Relaxed structures: Pnma PtSi(011) on P-6m2 WC(10-10)

2 cells of PtSi(011) on 10 of WC(10-10), with [100] along [1-210]; the film is strained by +3.5% and +2.0% in the plane and −2.2% along its normal. The learned potential PET-MAD placed the film on the substrate, for up to three pairs of terminations. DFT then relaxed up to 6 Å on each side of the interface, with the rest of the substrate held and the rest of the film rigid, and the same atoms of each slab alone.

The interface (50 C, 32 Pt, 32 Si and 50 W atoms), relaxed in r2SCAN+rVV10:
164
Lattice="0 5.8098 0 -14.1644 0 0 0 0 35.84" pbc="T T F"
W -11.334 0 6.502
W -8.501 0 6.502
W -5.668 0 6.502
W -2.835 0 6.502
W -0.002 0 6.502
W -11.334 2.905 6.502
W -8.501 2.905 6.502
W -5.668 2.905 6.502
W -2.835 2.905 6.502
W -0.002 2.905 6.502
C -12.751 1.452 7.229
C -9.918 1.452 7.229
C -7.086 1.452 7.229
C -4.253 1.452 7.229
C -1.42 1.452 7.229
C -12.751 4.357 7.229
C -9.918 4.357 7.229
C -7.086 4.357 7.229
C -4.253 4.357 7.229
C -1.42 4.357 7.229
W -11.333 1.453 8.933
W -8.5 1.453 8.933
W -5.667 1.453 8.933
W -2.834 1.453 8.933
W -0.002 1.453 8.933
W -11.333 4.357 8.933
W -8.5 4.357 8.933
W -5.667 4.357 8.933
W -2.834 4.357 8.933
W -0.002 4.357 8.933
C -12.753 0 9.789
C -9.92 0 9.789
C -7.087 0 9.789
C -4.254 0 9.789
C -1.421 0 9.789
C -12.753 2.905 9.789
C -9.92 2.905 9.789
C -7.087 2.905 9.789
C -4.254 2.905 9.789
C -1.421 2.905 9.789
W -11.332 0 11.463
W -8.499 0 11.463
W -5.666 0 11.463
W -2.833 0 11.463
W 0 0 11.463
W -11.332 2.905 11.463
W -8.499 2.905 11.463
W -5.666 2.905 11.463
W -2.833 2.905 11.463
W 0 2.905 11.463
C -12.748 1.453 12.302
C -9.915 1.453 12.302
C -7.082 1.453 12.302
C -4.249 1.453 12.302
C -1.416 1.453 12.302
C -12.748 4.357 12.302
C -9.915 4.357 12.302
C -7.082 4.357 12.302
C -4.249 4.357 12.302
C -1.416 4.357 12.302
W -11.334 1.45 13.986
W -8.497 1.454 13.977
W -5.667 1.456 13.98
W -2.834 1.456 13.961
W 0 1.45 13.987
W -11.335 4.358 13.981
W -8.499 4.361 13.976
W -5.666 4.357 13.98
W -2.834 4.352 13.968
W 0 4.354 13.985
C -9.912 0 14.825
C -12.757 2.9 14.812
C -9.914 2.913 14.789
C -7.073 2.914 14.814
C -4.252 2.9 14.821
C -1.419 2.9 14.816
C -12.755 5.802 14.836
C -7.083 5.808 14.815
C -4.256 5.809 14.796
C -1.407 5.808 14.808
W -2.83 5.809 16.419
W -11.326 2.92 16.476
W -8.508 2.933 16.461
W -5.678 2.902 16.512
W -2.833 2.898 16.478
W 0 2.894 16.505
W -14.159 5.78 16.528
W -11.317 5.805 16.527
W -8.508 5.806 16.502
W -5.688 5.79 16.487
C -4.187 4.347 17.147
C -4.293 1.425 17.238
C -9.913 1.5 17.162
C -7.13 1.48 17.193
C -12.737 4.315 17.232
C -9.905 4.349 17.234
C -1.459 4.346 17.16
C -1.402 1.442 17.267
C -12.747 1.458 17.283
C -7.042 4.381 17.272
Pt -2.855 4.614 18.842
Si -7.768 1.363 18.921
Si -12.398 0.622 19.004
Si -4.36 0.783 18.95
Si -1.571 0.899 18.998
Pt -9.777 2.881 18.981
Pt -12.748 2.974 19.06
Pt -10.044 0.137 19.254
Pt -6.513 5.011 19.36
Pt -0.06 5.189 19.834
Pt -5.933 2.06 20.297
Pt -2.96 2.264 20.279
Si -11.202 4.141 20.435
Si -8.024 3.441 20.527
Si -4.565 4.112 20.471
Si -0.595 2.958 20.57
Si -9.823 0.691 21.611
Si -6.241 0.077 21.733
Si -13.314 0.131 21.858
Si -2.642 0.817 22.055
Pt -7.732 1.977 22.625
Pt -11.806 1.844 22.703
Pt -8.269 4.823 22.656
Pt -1.177 4.828 22.674
Pt -4.716 1.943 22.801
Pt -11.185 4.713 22.753
Pt -4.155 4.807 22.77
Pt -0.512 1.974 22.862
Si -9.754 2.876 23.59
Si -2.661 3.003 23.686
Si -6.248 3.746 23.661
Si -13.258 3.764 23.653
Si -8.008 0.008 24.813
Si -0.926 0.008 24.813
Si -11.565 0.869 24.816
Si -4.482 0.869 24.816
Pt -13.652 1.82 25.668
Pt -6.57 1.82 25.668
Pt -10.108 4.873 25.662
Pt -3.026 4.873 25.662
Pt -9.501 1.923 25.86
Pt -2.419 1.923 25.86
Pt -13.036 4.766 25.859
Pt -5.954 4.766 25.859
Si -11.588 2.964 26.674
Si -4.506 2.964 26.674
Si -8.049 3.727 26.671
Si -0.967 3.727 26.671
Si -9.745 0.079 27.904
Si -2.663 0.079 27.904
Si -13.285 0.816 27.907
Si -6.203 0.816 27.907
Pt -8.292 1.959 28.538
Pt -1.21 1.959 28.538
Pt -11.833 4.75 28.544
Pt -4.751 4.75 28.544
Pt -11.198 1.909 28.777
Pt -4.116 1.909 28.777
Pt -7.654 4.796 28.772
Pt -0.572 4.796 28.772
Si -13.3 2.935 29.502
Si -6.218 2.935 29.502
Si -9.761 3.77 29.495
Si -2.679 3.77 29.495

The strained slab of Pnma PtSi(011) alone (32 Pt and 32 Si atoms), relaxed in r2SCAN+rVV10:
64
Lattice="0 5.8098 0 -14.1644 0 0 0 0 24" pbc="T T F"
Si -11.651 0.071 6.628
Si -4.568 0.071 6.628
Si -8.111 0.806 6.632
Si -1.029 0.806 6.632
Pt -10.21 1.86 7.545
Pt -3.128 1.86 7.545
Pt -13.751 4.825 7.544
Pt -6.669 4.825 7.543
Pt -13.067 1.839 7.76
Pt -5.984 1.839 7.76
Pt -9.525 4.847 7.762
Pt -2.442 4.847 7.762
Si -8.093 2.933 8.262
Si -1.011 2.933 8.262
Si -11.635 3.752 8.258
Si -4.553 3.752 8.258
Si -13.294 0.089 9.586
Si -6.211 0.089 9.586
Si -9.755 0.786 9.589
Si -2.672 0.786 9.589
Pt -11.82 1.838 10.423
Pt -4.738 1.838 10.423
Pt -8.275 4.846 10.418
Pt -1.192 4.846 10.418
Pt -7.693 1.978 10.549
Pt -0.611 1.978 10.55
Pt -11.231 4.705 10.545
Pt -4.149 4.705 10.545
Si -9.774 2.936 11.414
Si -2.691 2.936 11.414
Si -13.312 3.748 11.413
Si -6.23 3.748 11.413
Si -8.025 0.004 12.551
Si -0.943 0.004 12.551
Si -11.582 0.865 12.555
Si -4.5 0.865 12.555
Pt -13.67 1.816 13.406
Pt -6.588 1.816 13.406
Pt -10.126 4.869 13.4
Pt -3.044 4.869 13.4
Pt -9.519 1.919 13.598
Pt -2.436 1.919 13.598
Pt -13.054 4.762 13.598
Pt -5.972 4.762 13.598
Si -11.606 2.96 14.413
Si -4.524 2.96 14.413
Si -8.067 3.723 14.41
Si -0.985 3.723 14.41
Si -9.763 0.074 15.642
Si -2.681 0.074 15.642
Si -13.303 0.812 15.646
Si -6.221 0.812 15.646
Pt -8.31 1.955 16.277
Pt -1.227 1.955 16.277
Pt -11.851 4.747 16.283
Pt -4.769 4.747 16.283
Pt -11.216 1.905 16.516
Pt -4.133 1.905 16.516
Pt -7.671 4.792 16.511
Pt -0.589 4.792 16.511
Si -13.318 2.931 17.241
Si -6.236 2.931 17.241
Si -9.779 3.766 17.234
Si -2.697 3.766 17.234
